Relaxed structures from a DFT study of NiAl (Pm-3m); in shear on (123) along [11-1]

They can include metastable forms, forms that only their symmetry keeps from distorting, and reference structures, such as a clean host or a free molecule. Many lattices were held, and may come from another functional.

The crystal (NiAl), relaxed in r2SCAN with its shear strain held at 1.4% and its other strains free:
{"group": "P-1", "cell": {"a": 2.837, "b": 2.868, "c": 2.877, "alpha": 89.84, "beta": 89.94, "gamma": 89.89}, "sites": [["Al", "1h", 0.5, 0.5, 0.5], ["Ni", "1a", 0, 0, 0]]}

The crystal (NiAl), relaxed in r2SCAN with its shear strain held at 3.5% and its other strains free:
{"group": "P-1", "cell": {"a": 2.804, "b": 2.875, "c": 2.905, "alpha": 89.59, "beta": 89.82, "gamma": 89.69}, "sites": [["Al", "1h", 0.5, 0.5, 0.5], ["Ni", "1a", 0, 0, 0]]}

The crystal (NiAl), relaxed in r2SCAN with its shear strain held at 7% and its other strains free:
{"group": "P-1", "cell": {"a": 2.753, "b": 2.876, "c": 2.963, "alpha": 89.19, "beta": 89.56, "gamma": 89.31}, "sites": [["Al", "1h", 0.5, 0.5, 0.5], ["Ni", "1a", 0, 0, 0]]}

The crystal (NiAl), relaxed in r2SCAN with its shear strain held at 10.5% and its other strains free:
{"group": "P-1", "cell": {"a": 2.708, "b": 2.866, "c": 3.03, "alpha": 88.77, "beta": 89.22, "gamma": 88.84}, "sites": [["Al", "1h", 0.5, 0.5, 0.5], ["Ni", "1a", 0, 0, 0]]}

The crystal (NiAl), relaxed in r2SCAN with its shear strain held at 14% and its other strains free:
{"group": "P-1", "cell": {"a": 2.669, "b": 2.843, "c": 3.11, "alpha": 88.37, "beta": 88.79, "gamma": 88.31}, "sites": [["Al", "1h", 0.5, 0.5, 0.5], ["Ni", "1a", 0, 0, 0]]}

The crystal (NiAl), relaxed in r2SCAN with its shear strain held at 17.5% and its other strains free:
{"group": "P-1", "cell": {"a": 2.636, "b": 2.813, "c": 3.196, "alpha": 87.97, "beta": 88.31, "gamma": 87.71}, "sites": [["Al", "1h", 0.5, 0.5, 0.5], ["Ni", "1a", 0, 0, 0]]}

The crystal (NiAl), relaxed in r2SCAN with its shear strain held at 21% and its other strains free:
{"group": "P-1", "cell": {"a": 2.609, "b": 2.781, "c": 3.283, "alpha": 87.55, "beta": 87.75, "gamma": 86.93}, "sites": [["Al", "1h", 0.5, 0.5, 0.5], ["Ni", "1a", 0, 0, 0]]}

The crystal (NiAl), relaxed in r2SCAN with its shear strain held at 24.5% and its other strains free:
{"group": "P-1", "cell": {"a": 2.588, "b": 2.749, "c": 3.366, "alpha": 87.07, "beta": 87.11, "gamma": 85.86}, "sites": [["Al", "1h", 0.5, 0.5, 0.5], ["Ni", "1a", 0, 0, 0]]}

The crystal (NiAl), relaxed in r2SCAN with its shear strain held at 31.5% and its other strains free:
{"group": "P-1", "cell": {"a": 2.567, "b": 2.68, "c": 3.531, "alpha": 86.14, "beta": 85.79, "gamma": 82.74}, "sites": [["Al", "1h", 0.5, 0.5, 0.5], ["Ni", "1a", 0, 0, 0]]}

The crystal (NiAl), relaxed in r2SCAN with its shear strain held at 29.75% and its other strains free:
{"group": "P-1", "cell": {"a": 2.57, "b": 2.698, "c": 3.489, "alpha": 86.35, "beta": 86.07, "gamma": 83.67}, "sites": [["Al", "1h", 0.5, 0.5, 0.5], ["Ni", "1a", 0, 0, 0]]}

The crystal (NiAl), relaxed in r2SCAN with its shear strain held at 28% and its other strains free:
{"group": "P-1", "cell": {"a": 2.575, "b": 2.716, "c": 3.447, "alpha": 86.56, "beta": 86.39, "gamma": 84.46}, "sites": [["Al", "1h", 0.5, 0.5, 0.5], ["Ni", "1a", 0, 0, 0]]}

The crystal (NiAl), relaxed in r2SCAN with its shear strain held at 27.02% and its other strains free:
{"group": "P-1", "cell": {"a": 2.578, "b": 2.725, "c": 3.425, "alpha": 86.71, "beta": 86.59, "gamma": 84.9}, "sites": [["Al", "1h", 0.5, 0.5, 0.5], ["Ni", "1a", 0, 0, 0]]}

The crystal (NiAl), relaxed in PBEsol with its shear strain held at 1.4% and its other strains free:
{"group": "P-1", "cell": {"a": 2.84, "b": 2.872, "c": 2.88, "alpha": 89.84, "beta": 89.94, "gamma": 89.89}, "sites": [["Al", "1h", 0.5, 0.5, 0.5], ["Ni", "1a", 0, 0, 0]]}

The crystal (NiAl), relaxed in PBEsol with its shear strain held at 3.5% and its other strains free:
{"group": "P-1", "cell": {"a": 2.807, "b": 2.88, "c": 2.908, "alpha": 89.6, "beta": 89.83, "gamma": 89.7}, "sites": [["Al", "1h", 0.5, 0.5, 0.5], ["Ni", "1a", 0, 0, 0]]}

The crystal (NiAl), relaxed in PBEsol with its shear strain held at 7% and its other strains free:
{"group": "P-1", "cell": {"a": 2.755, "b": 2.883, "c": 2.963, "alpha": 89.18, "beta": 89.56, "gamma": 89.31}, "sites": [["Al", "1h", 0.5, 0.5, 0.5], ["Ni", "1a", 0, 0, 0]]}

The crystal (NiAl), relaxed in PBEsol with its shear strain held at 10.5% and its other strains free:
{"group": "P-1", "cell": {"a": 2.711, "b": 2.871, "c": 3.032, "alpha": 88.75, "beta": 89.21, "gamma": 88.84}, "sites": [["Al", "1h", 0.5, 0.5, 0.5], ["Ni", "1a", 0, 0, 0]]}

The crystal (NiAl), relaxed in PBEsol with its shear strain held at 14% and its other strains free:
{"group": "P-1", "cell": {"a": 2.672, "b": 2.849, "c": 3.111, "alpha": 88.35, "beta": 88.78, "gamma": 88.31}, "sites": [["Al", "1h", 0.5, 0.5, 0.5], ["Ni", "1a", 0, 0, 0]]}

The crystal (NiAl), relaxed in PBEsol with its shear strain held at 17.5% and its other strains free:
{"group": "P-1", "cell": {"a": 2.639, "b": 2.821, "c": 3.194, "alpha": 87.91, "beta": 88.27, "gamma": 87.66}, "sites": [["Al", "1h", 0.5, 0.5, 0.5], ["Ni", "1a", 0, 0, 0]]}

The crystal (NiAl), relaxed in PBEsol with its shear strain held at 21% and its other strains free:
{"group": "P-1", "cell": {"a": 2.613, "b": 2.787, "c": 3.281, "alpha": 87.48, "beta": 87.68, "gamma": 86.83}, "sites": [["Al", "1h", 0.5, 0.5, 0.5], ["Ni", "1a", 0, 0, 0]]}

The crystal (NiAl), relaxed in PBEsol with its shear strain held at 24.5% and its other strains free:
{"group": "P-1", "cell": {"a": 2.593, "b": 2.76, "c": 3.359, "alpha": 86.93, "beta": 86.96, "gamma": 85.73}, "sites": [["Al", "1h", 0.5, 0.5, 0.5], ["Ni", "1a", 0, 0, 0]]}

The crystal (NiAl), relaxed in PBEsol with its shear strain held at 31.5% and its other strains free:
{"group": "P-1", "cell": {"a": 2.573, "b": 2.696, "c": 3.517, "alpha": 85.86, "beta": 85.49, "gamma": 82.66}, "sites": [["Al", "1h", 0.5, 0.5, 0.5], ["Ni", "1a", 0, 0, 0]]}

The crystal (NiAl), relaxed in PBEsol with its shear strain held at 29.75% and its other strains free:
{"group": "P-1", "cell": {"a": 2.576, "b": 2.713, "c": 3.478, "alpha": 86.12, "beta": 85.82, "gamma": 83.57}, "sites": [["Al", "1h", 0.5, 0.5, 0.5], ["Ni", "1a", 0, 0, 0]]}

The crystal (NiAl), relaxed in PBEsol with its shear strain held at 28% and its other strains free:
{"group": "P-1", "cell": {"a": 2.58, "b": 2.729, "c": 3.438, "alpha": 86.39, "beta": 86.21, "gamma": 84.36}, "sites": [["Al", "1h", 0.5, 0.5, 0.5], ["Ni", "1a", 0, 0, 0]]}

The crystal (NiAl), relaxed in RPBE with its shear strain held at 1.4% and its other strains free:
{"group": "P-1", "cell": {"a": 2.892, "b": 2.924, "c": 2.932, "alpha": 89.85, "beta": 89.94, "gamma": 89.89}, "sites": [["Al", "1h", 0.5, 0.5, 0.5], ["Ni", "1a", 0, 0, 0]]}

The crystal (NiAl), relaxed in RPBE with its shear strain held at 3.5% and its other strains free:
{"group": "P-1", "cell": {"a": 2.857, "b": 2.932, "c": 2.961, "alpha": 89.61, "beta": 89.83, "gamma": 89.71}, "sites": [["Al", "1h", 0.5, 0.5, 0.5], ["Ni", "1a", 0, 0, 0]]}

The crystal (NiAl), relaxed in RPBE with its shear strain held at 7% and its other strains free:
{"group": "P-1", "cell": {"a": 2.805, "b": 2.934, "c": 3.018, "alpha": 89.19, "beta": 89.57, "gamma": 89.33}, "sites": [["Al", "1h", 0.5, 0.5, 0.5], ["Ni", "1a", 0, 0, 0]]}

The crystal (NiAl), relaxed in RPBE with its shear strain held at 10.5% and its other strains free:
{"group": "P-1", "cell": {"a": 2.76, "b": 2.923, "c": 3.088, "alpha": 88.77, "beta": 89.22, "gamma": 88.87}, "sites": [["Al", "1h", 0.5, 0.5, 0.5], ["Ni", "1a", 0, 0, 0]]}

The crystal (NiAl), relaxed in RPBE with its shear strain held at 14% and its other strains free:
{"group": "P-1", "cell": {"a": 2.72, "b": 2.899, "c": 3.17, "alpha": 88.36, "beta": 88.8, "gamma": 88.37}, "sites": [["Al", "1h", 0.5, 0.5, 0.5], ["Ni", "1a", 0, 0, 0]]}

The crystal (NiAl), relaxed in RPBE with its shear strain held at 17.5% and its other strains free:
{"group": "P-1", "cell": {"a": 2.687, "b": 2.868, "c": 3.257, "alpha": 87.93, "beta": 88.3, "gamma": 87.74}, "sites": [["Al", "1h", 0.5, 0.5, 0.5], ["Ni", "1a", 0, 0, 0]]}

The crystal (NiAl), relaxed in RPBE with its shear strain held at 21% and its other strains free:
{"group": "P-1", "cell": {"a": 2.66, "b": 2.838, "c": 3.343, "alpha": 87.46, "beta": 87.72, "gamma": 86.94}, "sites": [["Al", "1h", 0.5, 0.5, 0.5], ["Ni", "1a", 0, 0, 0]]}

The crystal (NiAl), relaxed in RPBE with its shear strain held at 24.5% and its other strains free:
{"group": "P-1", "cell": {"a": 2.64, "b": 2.809, "c": 3.423, "alpha": 86.91, "beta": 86.99, "gamma": 85.84}, "sites": [["Al", "1h", 0.5, 0.5, 0.5], ["Ni", "1a", 0, 0, 0]]}

The crystal (NiAl), relaxed in RPBE with its shear strain held at 31.5% and its other strains free:
{"group": "P-1", "cell": {"a": 2.62, "b": 2.746, "c": 3.582, "alpha": 85.78, "beta": 85.44, "gamma": 82.85}, "sites": [["Al", "1h", 0.5, 0.5, 0.5], ["Ni", "1a", 0, 0, 0]]}

The crystal (NiAl), relaxed in RPBE with its shear strain held at 29.75% and its other strains free:
{"group": "P-1", "cell": {"a": 2.623, "b": 2.765, "c": 3.541, "alpha": 86.04, "beta": 85.78, "gamma": 83.73}, "sites": [["Al", "1h", 0.5, 0.5, 0.5], ["Ni", "1a", 0, 0, 0]]}

The crystal (NiAl), relaxed in RPBE with its shear strain held at 28% and its other strains free:
{"group": "P-1", "cell": {"a": 2.627, "b": 2.78, "c": 3.502, "alpha": 86.33, "beta": 86.2, "gamma": 84.51}, "sites": [["Al", "1h", 0.5, 0.5, 0.5], ["Ni", "1a", 0, 0, 0]]}
